Relaxed crystal structures

W23Rh48Ir (Pm), relaxed in r2SCAN:
{"group": "Pm", "cell": {"a": 9.532, "b": 13.042, "c": 9.534, "beta": 119.97}, "sites": [["W", "1a", 0, 0, 0], ["W", "1a", 0.0004, 0, 0.5005], ["W", "1a", 0.1906, 0, 0.3451], ["W", "1a", 0.1909, 0, 0.8461], ["W", "1b", 0.5015, 0.5, 0.3356], ["W", "1b", 0.505, 0.5, 0.8253], ["W", "1b", 0.6876, 0.5, 0.1737], ["W", "2c", 0.0004, 0.3332, 0.0013], ["W", "2c", 0.0004, 0.3336, 0.4999], ["W", "2c", 0.1898, 0.3329, 0.3446], ["W", "2c", 0.1901, 0.3341, 0.8463], ["W", "2c", 0.4999, 0.1669, 0.3298], ["W", "2c", 0.5005, 0.1672, 0.8298], ["W", "2c", 0.6901, 0.1668, 0.1748], ["W", "2c", 0.6912, 0.1661, 0.6748], ["Rh", "1a", 0.3375, 0, 0.1669], ["Rh", "1a", 0.3366, 0, 0.667], ["Rh", "1a", 0.5165, 0, 0.0016], ["Rh", "1a", 0.5172, 0, 0.5021], ["Rh", "1a", 0.6743, 0, 0.3306], ["Rh", "1a", 0.674, 0, 0.8306], ["Rh", "1a", 0.8536, 0, 0.1753], ["Rh", "1a", 0.8544, 0, 0.6754], ["Rh", "1b", 0.0155, 0.5, 0.3431], ["Rh", "1b", 0.015, 0.5, 0.8437], ["Rh", "1b", 0.1739, 0.5, 0.1725], ["Rh", "1b", 0.175, 0.5, 0.6734], ["Rh", "1b", 0.351, 0.5, 0.5048], ["Rh", "1b", 0.3518, 0.5, 0.0074], ["Rh", "1b", 0.8359, 0.5, 0.0016], ["Rh", "1b", 0.8386, 0.5, 0.4977], ["Rh", "2c", 0.0164, 0.1665, 0.3444], ["Rh", "2c", 0.0165, 0.1674, 0.8442], ["Rh", "2c", 0.1739, 0.1666, 0.1727], ["Rh", "2c", 0.1739, 0.1667, 0.6734], ["Rh", "2c", 0.3372, 0.333, 0.6666], ["Rh", "2c", 0.3374, 0.3339, 0.1673], ["Rh", "2c", 0.3529, 0.166, 0.5084], ["Rh", "2c", 0.3536, 0.1671, 0.0083], ["Rh", "2c", 0.5141, 0.3301, 0.5026], ["Rh", "2c", 0.516, 0.3347, 0.0005], ["Rh", "2c", 0.6737, 0.3331, 0.3307], ["Rh", "2c", 0.6754, 0.3317, 0.8293], ["Rh", "2c", 0.8366, 0.1668, 0.0008], ["Rh", "2c", 0.8376, 0.167, 0.5005], ["Rh", "2c", 0.8525, 0.3333, 0.1752], ["Rh", "2c", 0.8524, 0.334, 0.6739], ["Ir", "1b", 0.6802, 0.5, 0.6678]]}
